Relaxed structures from a DFT study of these cases:
- a Ge dangling bond (backed by two Ge and one O) with added H near the interface of HfO2 on Ge(001)
- a Ge dangling bond (backed by two Ge and one O) near the interface of HfO2 on Ge(001)

They can include metastable forms and reference structures, such as a clean host or a free molecule. Learned potentials proposed many of the starting structures, and made any amorphous part.

A periodic cell (Ge88H5Hf37O86, charge -1), relaxed in r2SCAN:
216
Lattice="11.3521 0 0 0 11.3521 0 -0.0988 -0.4446 27.7928" pbc="T T T"
Ge 11.077 8.851 0.414
Ge 0.4 2.497 0.483
Ge 8.188 5.539 0.519
Ge 5.886 7.97 0.489
Ge 2.701 0.077 0.592
Ge 8.76 0.037 0.656
Ge 5.141 3.248 0.662
Ge 3.337 5.018 0.672
Ge 9.849 7.062 1.655
Ge 7.112 9.82 1.689
Ge 4.214 1.408 1.949
Ge 4.236 6.905 1.942
Ge 1.298 9.949 1.944
Ge 1.504 4.103 1.977
Ge 6.959 4.121 2.039
Ge 10.12 1.43 2.058
Ge 11.312 5.636 3.151
Ge 2.779 8.432 3.206
Ge 8.499 8.432 3.234
Ge 5.694 11.243 3.161
Ge 8.52 2.771 3.354
Ge 0.072 -0.02 3.534
Ge 2.756 2.642 3.502
Ge 5.672 5.624 3.472
Ge 4.274 9.828 4.588
Ge 7.092 1.27 4.69
Ge 9.936 4.251 4.709
Ge 1.382 7.004 4.657
Ge 9.895 9.837 4.722
Ge 4.221 4.146 4.78
Ge 7.109 7.08 4.792
Ge 1.543 1.213 5.069
Ge 5.691 2.732 6.128
Ge -0.005 2.782 6.131
Ge 2.791 5.594 6.127
Ge 11.311 8.398 6.111
Ge 8.523 5.637 6.154
Ge 5.628 8.488 6.164
Ge 8.491 11.249 6.152
Ge 3.152 10.952 6.467
H 4.172 9.919 7.314
Ge 9.887 1.375 7.549
Ge 7.095 4.176 7.54
Ge 4.195 7.024 7.546
Ge 4.318 1.393 7.645
Ge 1.381 4.215 7.58
Ge 9.93 7.022 7.604
Ge 1.333 9.78 7.594
Ge 7.078 9.873 7.594
Ge 11.294 -0.087 8.946
Ge 5.626 5.582 8.931
Ge 5.705 -0.068 9.041
Ge 2.833 2.806 8.98
Ge 8.499 2.788 8.993
Ge -0.008 5.611 9.021
Ge 2.764 8.385 9.012
Ge 8.525 8.477 9.004
Ge 1.401 1.32 10.317
Ge 7.06 7.013 10.319
Ge 7.125 1.356 10.436
Ge 4.235 4.212 10.448
Ge 9.958 4.168 10.422
Ge 4.217 9.828 10.357
Ge 1.36 7.016 10.495
Ge 9.942 9.884 10.488
Ge 2.796 -0.089 11.738
Ge 8.52 5.665 11.738
Ge 5.618 8.382 11.747
Ge 0.03 2.677 11.809
Ge 5.681 2.758 11.825
Ge 8.581 0.026 11.896
Ge 2.735 5.561 11.889
Ge -0.008 8.46 11.973
Ge 7.277 4.092 13.137
Ge 7.042 9.905 13.065
Ge 4.15 1.36 13.161
Ge 4.187 6.976 13.231
Ge 1.318 4.13 13.31
Ge 9.881 6.996 13.345
Ge 1.474 9.929 13.334
Ge 10.048 1.346 13.424
Ge 5.884 5.634 14.301
Ge 5.497 -0.183 14.431
Ge 10.807 5.094 14.537
Ge 8.176 8.357 14.539
Ge 9.116 3.289 14.609
Ge 3.175 8.733 14.623
Ge 2.618 2.537 14.681
O 6.75 7.217 14.71
Ge 0.262 0.081 14.907
O 4.378 9.994 15.242
O 1.481 1.334 15.538
H 6.304 0.482 15.564
O 5.832 5.188 16.02
H 11.253 5.356 15.962
O 3.532 2.844 16.123
O 2.574 8.454 16.227
O 8.708 3.002 16.32
O 7.978 8.802 16.254
O 10.875 10.791 16.341
O 2.985 5.627 16.355
O 8.446 5.921 16.672
Hf 6.557 7.103 16.856
O -0.006 7.906 17.017
O 4.932 8.044 17.208
O 4.303 0.53 17.333
Hf 1.814 6.898 17.426
O 8.063 0.487 17.483
O 5.765 3.013 17.5
Hf 7.477 4.166 17.466
Hf 3.968 4.397 17.542
O 2.06 10.641 17.537
Hf 3.995 9.795 17.556
Hf 2.405 1.306 17.709
O 0.24 5.641 17.923
Hf 6.186 1.088 17.952
Hf 0.228 9.706 18.038
O 2.181 3.327 18.106
Hf 8.151 9.81 18.149
Hf 9.807 6.71 18.19
O 6.086 10.265 18.187
O 5.814 5.606 18.366
Hf 9.713 1.545 18.5
O 7.584 7.696 18.525
O 0.478 1.203 18.57
O 9.836 8.612 18.831
O 9.837 10.892 18.846
O 2.789 5.672 18.89
O 1.853 8.324 18.893
O 8.015 2.698 18.976
O 10.439 3.47 18.965
O 8.301 5.24 18.968
Hf 0.884 4.265 19.29
O 3.935 9.883 19.573
O 2.866 1.121 19.749
O 5.736 0.961 19.853
O 4.233 3.753 19.863
Hf 6.76 6.427 19.931
O 0.571 10.212 20.058
O 7.731 10.175 20.127
O 10.214 6.134 20.174
Hf 9.046 4.013 20.466
O 5.944 8.154 20.506
O 10.06 1.374 20.601
Hf 5.728 10.232 20.574
Hf 0.979 0.856 20.657
O 1.238 2.874 20.824
Hf 3.39 5.429 20.846
Hf 2.405 9.098 20.75
Hf 4.416 2.08 20.891
O 1.233 5.445 21.006
Hf 9.563 10.398 20.957
O 7.834 5.429 21.335
O 3.334 7.355 21.328
O 5.352 5.775 21.475
O 10.444 3.924 21.912
Hf 10.973 6.744 21.932
O 9.533 8.578 21.896
O 8.049 3.009 22.05
O 4.169 9.548 22.036
O 2.013 10.842 21.982
O 0.891 8.321 22.13
O 5.426 0.324 22.215
O 10.902 -0.13 22.357
O 8.364 0.142 22.353
Hf 5.155 7.759 22.402
O 3.206 1.75 22.472
O 5.334 3.14 22.496
O 3.034 4.392 22.533
Hf 1.008 3.891 22.628
Hf 9.665 1.841 22.74
O 6.744 9.22 22.713
Hf 6.764 4.493 22.768
Hf 3.646 -0.12 23.294
O 0.348 2.054 23.395
O 9.534 6.438 23.352
O 6.765 6.702 23.37
Hf 0.6 9.879 23.447
O 0.643 5.725 23.517
Hf 8.378 8.203 23.638
Hf 6.806 -0.186 23.731
Hf 3.853 3.206 23.975
O 4.594 7.488 24.324
O 2.438 9.869 24.294
O 9.542 3.405 24.418
O 10.332 9.058 24.428
O 9.296 0.975 24.608
O 5.006 10.432 24.614
O 6.729 1.625 24.738
O 1.868 3.691 24.665
O 7.377 4.552 24.724
O 4.878 4.731 24.777
O 3.113 1.396 24.915
O 7.973 9.887 24.883
O 0.296 -0.145 25.129
Hf 9.367 5.383 25.066
Hf 1.134 1.719 25.247
Hf 6.08 6.309 25.292
Hf 1.451 5.732 25.443
O 8.127 7.009 25.458
Hf 8.268 2.432 25.64
Hf 3.677 8.877 25.56
Hf 9.719 10.627 25.586
O 2.184 7.529 25.682
O 10.998 5.741 26.155
O 11.172 2.472 26.641
O 5.236 7.82 26.642
O 8.632 4.123 26.939
O 2.584 4.952 26.916
H 0.293 8.061 26.885
O 8.512 0.602 26.977
H 5.518 2.402 27.043
O 3.374 9.968 27.219
O 1.568 0.905 27.565
O 6.701 6.06 27.591
O 9.861 9.788 27.57

A periodic cell (Ge88H5Hf37O86, charge -1), relaxed in r2SCAN:
216
Lattice="11.3521 0 0 0 11.3521 0 -0.0988 -0.4446 27.7928" pbc="T T T"
Ge 11.07 8.843 0.413
Ge 0.415 2.501 0.476
Ge 8.179 5.538 0.517
Ge 5.878 7.957 0.492
Ge 2.707 0.085 0.586
Ge 8.742 0.034 0.652
Ge 5.148 3.261 0.667
Ge 3.338 5.037 0.678
Ge 9.837 7.056 1.655
Ge 7.093 9.806 1.689
Ge 4.214 1.414 1.945
Ge 1.318 9.936 1.931
Ge 10.121 1.434 2.026
Ge 1.506 4.113 1.974
Ge 4.243 6.91 1.975
Ge 6.95 4.145 2.054
Ge 11.306 5.634 3.15
Ge 8.505 8.444 3.234
Ge 5.672 11.225 3.158
Ge 8.53 2.777 3.316
Ge 2.783 8.439 3.251
Ge 2.854 2.749 3.499
Ge 5.614 5.575 3.521
Ge 0.013 11.278 3.486
Ge 7.137 1.227 4.597
Ge 9.926 4.247 4.711
Ge 1.38 6.988 4.662
Ge 7.092 7.07 4.741
Ge 4.247 9.863 4.676
Ge 9.89 9.811 4.771
Ge 1.427 1.346 4.865
Ge 4.36 4.028 4.981
Ge 2.819 5.571 6.079
Ge -0.009 8.39 6.114
Ge 8.476 -0.089 6.157
Ge 11.327 2.806 6.183
Ge 8.52 5.67 6.154
Ge 5.654 8.463 6.151
Ge 2.847 11.243 6.193
Ge 5.996 2.422 6.417
H 7.022 1.437 7.309
Ge 4.178 7.027 7.526
Ge 4.222 1.3 7.647
Ge 9.884 1.36 7.568
Ge 1.407 4.241 7.579
Ge 7.12 4.244 7.584
Ge 9.942 7.036 7.607
Ge 1.392 9.806 7.553
Ge 7.067 9.873 7.592
Ge -0.027 -0.097 8.941
Ge 5.614 5.621 8.938
Ge 5.664 -0.102 9.044
Ge 2.814 2.79 8.981
Ge 8.519 2.813 9.009
Ge -0.011 5.609 9.022
Ge 2.785 8.408 8.998
Ge 8.515 8.476 9.004
Ge 1.394 1.321 10.337
Ge 7.061 7.019 10.335
Ge 7.107 1.361 10.401
Ge 4.236 4.207 10.431
Ge 9.975 4.166 10.449
Ge 4.221 9.811 10.396
Ge 1.358 7.034 10.472
Ge 9.944 9.885 10.475
Ge 2.793 -0.09 11.749
Ge 8.526 5.666 11.745
Ge 0.036 2.679 11.832
Ge 5.679 2.755 11.816
Ge 5.62 8.369 11.774
Ge 8.567 0.029 11.874
Ge 2.738 5.568 11.869
Ge -0.01 8.465 11.968
Ge 7.278 4.088 13.132
Ge 7.044 9.907 13.069
Ge 4.152 1.362 13.163
Ge 4.184 6.964 13.242
Ge 1.329 4.141 13.313
Ge 9.886 6.997 13.349
Ge 1.469 9.928 13.34
Ge 10.035 1.341 13.421
Ge 5.888 5.627 14.304
Ge 5.498 -0.182 14.434
Ge 10.809 5.091 14.539
Ge 8.179 8.356 14.542
Ge 9.113 3.286 14.608
Ge 3.174 8.73 14.624
Ge 2.62 2.541 14.683
O 6.755 7.211 14.71
Ge 0.254 0.082 14.907
O 4.377 9.992 15.239
O 1.473 1.34 15.533
H 6.302 0.482 15.57
O 5.838 5.183 16.023
H 11.25 5.349 15.966
O 3.528 2.837 16.131
O 2.573 8.452 16.229
O 8.705 3.002 16.32
O 7.977 8.801 16.256
O 10.87 10.793 16.344
O 2.986 5.624 16.358
O 8.447 5.92 16.675
Hf 6.557 7.101 16.858
O -0.006 7.906 17.018
O 4.932 8.044 17.205
O 4.301 0.526 17.333
Hf 1.814 6.897 17.427
O 8.062 0.485 17.485
O 5.764 3.011 17.503
Hf 7.476 4.165 17.468
Hf 3.966 4.393 17.548
O 2.058 10.641 17.534
Hf 3.992 9.793 17.557
Hf 2.403 1.306 17.707
O 0.239 5.641 17.924
Hf 6.184 1.085 17.951
Hf 0.226 9.706 18.038
O 2.177 3.327 18.109
Hf 9.806 6.708 18.192
Hf 8.15 9.809 18.151
O 6.085 10.262 18.188
O 5.813 5.606 18.368
Hf 9.711 1.544 18.502
O 7.583 7.694 18.527
O 0.476 1.202 18.571
O 9.835 8.611 18.832
O 9.836 10.891 18.848
O 2.787 5.672 18.893
O 1.854 8.323 18.893
O 8.014 2.697 18.978
O 10.437 3.469 18.967
O 8.3 5.239 18.971
Hf 0.88 4.266 19.293
O 3.933 9.883 19.574
O 2.864 1.12 19.747
O 5.735 0.958 19.852
O 4.231 3.752 19.86
Hf 6.759 6.425 19.934
O 0.571 10.211 20.059
O 7.73 10.172 20.128
O 10.214 6.133 20.176
Hf 9.044 4.011 20.47
O 5.941 8.152 20.506
O 10.06 1.373 20.603
Hf 5.727 10.23 20.576
Hf 0.979 0.855 20.657
O 1.237 2.873 20.825
Hf 3.389 5.428 20.847
Hf 2.404 9.097 20.752
Hf 4.415 2.078 20.887
O 1.232 5.445 21.009
Hf 9.562 10.395 20.958
O 7.831 5.426 21.338
O 3.332 7.353 21.331
O 5.351 5.774 21.477
O 10.444 3.925 21.913
Hf 10.973 6.742 21.934
O 9.532 8.575 21.898
O 4.167 9.545 22.037
O 2.012 10.841 21.983
O 8.049 3.007 22.055
O 0.889 8.32 22.132
O 5.426 0.321 22.215
O 10.9 -0.133 22.359
O 8.363 0.139 22.352
Hf 5.154 7.757 22.404
O 3.206 1.747 22.469
O 5.335 3.137 22.488
O 3.033 4.388 22.531
Hf 1.007 3.89 22.629
Hf 9.665 1.838 22.741
O 6.743 9.217 22.713
Hf 6.76 4.491 22.773
Hf 3.646 -0.122 23.293
O 0.349 2.051 23.394
O 9.535 6.436 23.355
O 6.766 6.701 23.372
Hf 0.598 9.878 23.45
O 0.644 5.724 23.52
Hf 8.378 8.201 23.639
Hf 6.806 -0.186 23.731
Hf 3.856 3.201 23.97
O 4.593 7.487 24.325
O 2.436 9.872 24.297
O 9.545 3.402 24.42
O 10.33 9.057 24.43
O 9.285 0.972 24.607
O 5.006 10.428 24.613
O 6.719 1.628 24.733
O 1.873 3.689 24.666
O 7.382 4.545 24.727
O 4.89 4.728 24.757
O 3.117 1.393 24.912
O 7.971 9.883 24.883
O 0.29 -0.144 25.131
Hf 9.37 5.379 25.068
Hf 1.138 1.717 25.245
Hf 6.081 6.307 25.294
Hf 1.454 5.732 25.444
O 8.128 7.004 25.461
Hf 8.257 2.436 25.635
Hf 3.678 8.877 25.56
Hf 9.714 10.627 25.587
O 2.18 7.532 25.68
O 11.003 5.735 26.158
O 11.18 2.476 26.636
O 5.229 7.814 26.645
O 8.63 4.117 26.944
O 2.605 4.963 26.912
H 0.275 8.052 26.88
O 8.5 0.597 26.973
H 5.523 2.437 27.041
O 3.383 9.972 27.22
O 1.578 0.908 27.553
O 6.689 6.051 27.582
O 9.852 9.783 27.575

A periodic cell (Ge88H5Hf37O86, charge -1), relaxed in r2SCAN:
216
Lattice="11.3521 0 0 0 11.3521 0 -0.0988 -0.4446 27.7928" pbc="T T T"
Ge 11.057 8.845 0.414
Ge 0.42 2.487 0.48
Ge 8.181 5.539 0.522
Ge 5.884 7.971 0.49
Ge 2.707 0.067 0.6
Ge 8.735 0.037 0.652
Ge 5.15 3.24 0.673
Ge 3.345 5.014 0.666
Ge 9.836 7.058 1.669
Ge 7.084 9.824 1.713
Ge 4.229 6.908 1.935
Ge 1.307 9.921 1.936
Ge 4.233 1.385 1.957
Ge 10.116 1.435 2.023
Ge 1.5 4.114 1.969
Ge 6.965 4.122 2.049
Ge 11.305 5.633 3.164
Ge 2.779 8.415 3.23
Ge 8.492 8.442 3.245
Ge 5.679 11.231 3.231
Ge 8.538 2.763 3.339
Ge 2.808 2.691 3.474
Ge 5.657 5.624 3.466
Ge 0.01 11.285 3.483
Ge 7.114 1.292 4.688
Ge 9.924 4.248 4.719
Ge 1.371 6.996 4.669
Ge 4.211 9.831 4.668
Ge 4.214 4.184 4.82
Ge 7.095 7.076 4.781
Ge 9.88 9.825 4.763
Ge 1.387 1.348 4.905
Ge 5.733 2.785 6.103
Ge 11.32 8.389 6.131
Ge 8.476 -0.097 6.17
Ge 11.316 2.832 6.216
Ge 2.755 5.597 6.161
Ge 8.515 5.646 6.176
Ge 5.636 8.469 6.166
Ge 2.786 11.188 6.17
H 5.573 -0.012 6.328
Ge 4.628 0.971 7.279
Ge 9.895 1.337 7.581
Ge 7.088 4.194 7.572
Ge 4.207 7.01 7.557
Ge 9.952 7.002 7.625
Ge 1.362 9.796 7.584
Ge 7.096 9.837 7.613
Ge 1.445 4.168 7.665
Ge 2.998 2.638 8.827
Ge -0.02 -0.092 8.992
Ge 8.499 2.778 9.003
Ge 0.004 5.587 9.029
Ge 5.613 5.574 8.981
Ge 2.786 8.398 9.007
Ge 8.546 8.442 9.015
Ge 5.744 11.202 9.113
Ge 1.446 1.377 10.291
Ge 7.063 7.006 10.342
Ge 4.175 4.157 10.413
Ge 9.956 4.16 10.438
Ge 4.205 9.816 10.412
Ge 7.111 1.366 10.457
Ge 1.357 7.025 10.487
Ge 9.945 9.872 10.495
Ge 2.771 -0.07 11.744
Ge 0.033 2.664 11.807
Ge 5.657 2.773 11.829
Ge 8.515 5.65 11.758
Ge 5.616 8.363 11.776
Ge 8.576 0.018 11.9
Ge 2.739 5.557 11.873
Ge -0.006 8.459 11.983
Ge 7.04 9.9 13.077
Ge 4.151 1.352 13.168
Ge 7.274 4.073 13.155
Ge 4.175 6.958 13.247
Ge 1.313 4.132 13.301
Ge 1.477 9.927 13.342
Ge 10.045 1.341 13.426
Ge 9.886 6.984 13.354
Ge 5.881 5.624 14.309
Ge 5.497 -0.184 14.442
Ge 10.809 5.082 14.547
Ge 8.177 8.347 14.545
Ge 9.118 3.275 14.627
Ge 3.179 8.731 14.63
Ge 2.616 2.538 14.677
O 6.749 7.208 14.717
Ge 0.258 0.078 14.907
O 4.383 9.989 15.254
O 1.475 1.336 15.538
H 6.305 0.481 15.575
O 5.827 5.185 16.031
H 11.255 5.348 15.971
O 3.524 2.843 16.126
O 2.569 8.454 16.233
O 8.729 2.993 16.348
O 7.975 8.795 16.26
O 10.87 10.793 16.344
O 2.979 5.628 16.359
O 8.441 5.916 16.68
Hf 6.551 7.1 16.863
O -0.015 7.908 17.023
O 4.925 8.038 17.219
O 4.295 0.526 17.334
Hf 1.808 6.899 17.43
O 8.053 0.485 17.482
O 5.764 3.009 17.502
Hf 7.477 4.163 17.473
Hf 3.963 4.396 17.543
O 2.052 10.641 17.541
Hf 3.986 9.79 17.56
Hf 2.397 1.307 17.701
Hf 6.176 1.083 17.949
O 0.233 5.645 17.933
Hf 0.22 9.709 18.039
O 2.175 3.327 18.107
Hf 9.8 6.713 18.198
Hf 8.144 9.81 18.151
O 6.079 10.26 18.192
O 5.81 5.603 18.375
Hf 9.705 1.55 18.49
O 7.582 7.691 18.53
O 0.471 1.205 18.57
O 9.831 8.616 18.842
O 9.83 10.896 18.84
O 2.783 5.672 18.893
O 1.849 8.325 18.898
O 8.012 2.695 18.987
O 10.434 3.47 18.971
O 8.297 5.236 18.976
Hf 0.879 4.265 19.291
O 3.929 9.884 19.579
O 2.858 1.121 19.746
O 5.73 0.958 19.852
O 4.226 3.753 19.859
Hf 6.758 6.423 19.937
O 0.558 10.212 20.063
O 7.728 10.173 20.129
O 10.206 6.139 20.181
Hf 9.04 4.007 20.473
O 5.939 8.151 20.51
O 10.059 1.371 20.602
Hf 5.725 10.23 20.575
Hf 0.974 0.857 20.652
O 1.236 2.874 20.827
Hf 3.386 5.429 20.846
Hf 2.4 9.097 20.754
Hf 4.407 2.077 20.882
O 1.228 5.445 21.01
Hf 9.565 10.395 20.951
O 7.826 5.42 21.343
O 3.329 7.354 21.332
O 5.347 5.774 21.481
O 10.441 3.919 21.916
Hf 10.97 6.745 21.935
O 9.531 8.577 21.9
O 4.163 9.544 22.041
O 2.007 10.842 21.985
O 8.047 3.004 22.064
O 0.888 8.321 22.137
O 5.423 0.318 22.215
O 10.894 -0.132 22.363
O 8.36 0.137 22.351
Hf 5.151 7.757 22.405
O 3.206 1.746 22.471
O 5.332 3.135 22.483
O 3.031 4.388 22.529
Hf 1.004 3.89 22.628
Hf 9.665 1.834 22.738
O 6.74 9.217 22.716
Hf 6.755 4.488 22.777
Hf 3.644 -0.124 23.293
O 0.349 2.049 23.394
O 9.534 6.438 23.356
O 6.766 6.7 23.375
O 0.64 5.724 23.524
Hf 0.594 9.881 23.452
Hf 8.377 8.204 23.638
Hf 6.805 -0.183 23.728
Hf 3.856 3.199 23.966
O 4.593 7.486 24.329
O 2.432 9.873 24.303
O 9.553 3.404 24.427
O 10.326 9.06 24.434
O 9.274 0.977 24.608
O 5.002 10.428 24.616
O 6.709 1.633 24.73
O 1.872 3.689 24.661
O 7.387 4.54 24.733
O 4.899 4.728 24.747
O 3.115 1.394 24.914
O 7.966 9.884 24.884
O 0.284 -0.14 25.135
Hf 9.376 5.381 25.067
Hf 1.139 1.719 25.241
Hf 6.085 6.31 25.293
Hf 1.456 5.729 25.444
O 8.129 7.003 25.462
Hf 8.247 2.447 25.628
Hf 3.679 8.879 25.56
Hf 9.707 10.632 25.587
O 2.187 7.525 25.691
O 11.006 5.737 26.163
O 11.197 2.48 26.645
O 5.243 7.824 26.642
O 8.633 4.12 26.95
O 2.609 4.937 26.902
H 0.265 8.046 26.883
O 8.492 0.6 26.975
H 5.527 2.397 27.054
O 3.388 9.958 27.234
O 1.586 0.896 27.568
O 6.696 6.059 27.592
O 9.839 9.782 27.574

A periodic cell (Ge88H5Hf37O86, charge -1), relaxed in r2SCAN:
216
Lattice="11.3521 0 0 0 11.3521 0 -0.0988 -0.4446 27.7928" pbc="T T T"
Ge 0.489 2.476 0.446
Ge 11.087 8.84 0.397
Ge 8.198 5.512 0.514
Ge 5.926 7.924 0.465
Ge 8.772 0.033 0.64
Ge 2.747 0.066 0.578
Ge 5.164 3.258 0.659
Ge 3.368 5.037 0.667
Ge 9.855 7.05 1.645
Ge 7.13 9.77 1.645
Ge 4.265 1.397 1.942
Ge 1.336 9.93 1.921
Ge 10.191 1.431 1.976
Ge 1.533 4.113 1.96
Ge 4.268 6.918 1.961
Ge 6.974 4.106 2.054
Ge 11.322 5.628 3.133
Ge 5.717 11.151 3.095
Ge 2.791 8.429 3.237
Ge 8.517 8.438 3.229
Ge 8.596 2.733 3.26
Ge 2.843 2.705 3.48
Ge 5.676 5.608 3.497
Ge 0.04 11.285 3.477
Ge 7.331 1.034 4.417
Ge 9.928 4.235 4.687
Ge 1.349 7.023 4.661
Ge 9.914 9.813 4.747
Ge 4.259 9.865 4.654
Ge 7.118 7.086 4.775
Ge 1.431 1.34 4.899
Ge 4.174 4.235 4.866
H 6.315 2.033 5.348
Ge 2.732 5.655 6.144
Ge 11.328 8.402 6.126
Ge 8.526 11.214 6.138
Ge 2.883 -0.097 6.209
Ge 11.32 2.818 6.183
Ge 8.514 5.637 6.165
Ge 5.641 8.471 6.151
Ge 5.452 2.974 6.432
Ge 9.871 1.369 7.56
Ge 1.387 4.228 7.614
Ge 7.079 4.277 7.65
Ge 4.19 7.043 7.56
Ge 9.917 7.038 7.615
Ge 1.388 9.831 7.561
Ge 7.06 9.885 7.585
Ge 4.199 1.353 7.705
Ge 5.676 -0.063 9.043
Ge 11.3 -0.086 8.953
Ge 2.775 2.788 9.047
Ge 8.482 2.802 9.009
Ge 11.317 5.621 9.036
Ge 5.615 5.658 9.008
Ge 2.77 8.427 9.008
Ge 8.498 8.488 9.017
Ge 1.334 1.339 10.38
Ge 7.093 1.374 10.44
Ge 7.041 7.07 10.392
Ge 4.202 9.851 10.389
Ge 4.215 4.224 10.461
Ge 9.932 4.186 10.451
Ge 1.344 7.044 10.486
Ge 9.928 9.892 10.489
Ge 2.764 -0.071 11.752
Ge 5.659 2.775 11.844
Ge 8.495 5.679 11.769
Ge 5.598 8.427 11.796
Ge 8.557 0.032 11.894
Ge -0.026 2.695 11.853
Ge 2.714 5.58 11.89
Ge -0.027 8.471 11.98
Ge 7.025 9.937 13.105
Ge 4.127 1.37 13.171
Ge 7.266 4.091 13.173
Ge 4.166 6.988 13.244
Ge 1.293 4.153 13.323
Ge 1.46 9.934 13.344
Ge 9.873 6.999 13.366
Ge 10.006 1.353 13.45
Ge 5.857 5.638 14.313
Ge 5.473 -0.158 14.46
Ge 8.161 8.36 14.549
Ge 10.791 5.101 14.568
Ge 3.161 8.741 14.634
Ge 2.598 2.552 14.682
Ge 9.105 3.287 14.664
O 6.736 7.215 14.721
Ge 0.242 0.087 14.907
O 4.369 9.996 15.259
O 1.46 1.343 15.537
H 6.268 0.521 15.594
O 5.795 5.196 16.032
H 11.246 5.365 15.989
O 3.526 2.841 16.12
O 2.56 8.456 16.237
O 2.96 5.625 16.35
O 7.971 8.793 16.267
O 10.861 10.791 16.34
O 8.735 2.986 16.386
O 8.426 5.905 16.684
Hf 6.546 7.098 16.869
O -0.025 7.911 17.029
O 4.916 8.032 17.225
O 4.284 0.52 17.335
Hf 1.801 6.897 17.429
O 8.047 0.485 17.483
O 5.764 3.005 17.497
Hf 7.473 4.161 17.495
Hf 3.96 4.399 17.533
O 2.044 10.641 17.537
Hf 3.976 9.784 17.566
Hf 2.388 1.306 17.702
Hf 6.166 1.075 17.94
O 0.227 5.649 17.941
Hf 0.216 9.712 18.039
O 2.167 3.329 18.094
Hf 9.794 6.718 18.209
Hf 8.142 9.811 18.151
O 6.077 10.253 18.186
O 5.817 5.598 18.38
Hf 9.7 1.554 18.49
O 7.588 7.687 18.532
O 0.466 1.204 18.567
O 9.829 10.898 18.832
O 2.786 5.675 18.882
O 1.854 8.328 18.893
O 9.831 8.619 18.862
O 8.01 2.698 19.006
O 10.432 3.471 18.975
O 8.302 5.237 18.987
Hf 0.878 4.261 19.289
O 3.931 9.886 19.582
O 2.853 1.116 19.736
O 5.729 0.95 19.845
O 4.222 3.75 19.835
Hf 6.764 6.418 19.945
O 0.555 10.21 20.063
O 7.732 10.169 20.127
O 10.206 6.141 20.187
Hf 9.044 4.003 20.485
O 5.943 8.146 20.505
O 10.068 1.368 20.602
Hf 5.731 10.224 20.576
Hf 0.972 0.853 20.656
O 1.243 2.871 20.818
Hf 3.392 5.428 20.834
Hf 2.404 9.092 20.753
Hf 4.406 2.075 20.859
Hf 9.575 10.379 20.944
O 1.235 5.444 21.005
O 3.334 7.35 21.326
O 7.824 5.408 21.353
O 5.35 5.769 21.479
O 10.453 3.92 21.915
Hf 10.982 6.739 21.935
O 9.537 8.564 21.897
O 4.17 9.533 22.04
O 2.015 10.835 21.983
O 8.061 2.996 22.079
O 0.897 8.317 22.136
O 5.439 0.304 22.211
O 8.372 0.124 22.344
O 10.901 -0.144 22.359
O 5.346 3.116 22.445
Hf 5.16 7.749 22.403
O 3.217 1.733 22.454
O 3.043 4.37 22.504
Hf 1.018 3.885 22.622
Hf 9.679 1.824 22.735
O 6.75 9.206 22.711
Hf 6.753 4.474 22.787
Hf 3.661 -0.136 23.286
O 0.37 2.039 23.377
O 9.55 6.429 23.357
O 6.784 6.693 23.372
O 0.657 5.715 23.524
Hf 0.608 9.876 23.451
Hf 8.388 8.194 23.635
Hf 6.823 -0.19 23.721
Hf 3.878 3.179 23.935
O 4.601 7.469 24.321
O 2.444 9.872 24.307
O 9.583 3.392 24.428
O 10.339 9.052 24.428
O 9.268 0.968 24.595
O 1.905 3.68 24.648
O 5.017 10.409 24.608
O 6.705 1.631 24.718
O 7.42 4.519 24.741
O 4.953 4.712 24.664
O 3.153 1.383 24.894
O 7.975 9.871 24.88
O 0.29 -0.14 25.127
Hf 9.403 5.368 25.064
Hf 1.175 1.708 25.224
Hf 6.106 6.292 25.285
Hf 1.477 5.721 25.439
O 8.143 6.986 25.463
Hf 8.25 2.447 25.613
Hf 3.7 8.867 25.552
Hf 9.717 10.626 25.576
O 2.193 7.524 25.677
O 11.03 5.726 26.165
O -0.082 2.508 26.621
O 5.244 7.779 26.631
O 2.671 4.955 26.885
H 0.307 8.045 26.871
O 8.512 0.599 26.964
H 5.548 2.43 27.038
O 8.666 4.084 26.957
O 3.44 9.938 27.238
O 1.659 0.897 27.514
O 6.693 5.986 27.558
O 9.871 9.775 27.554
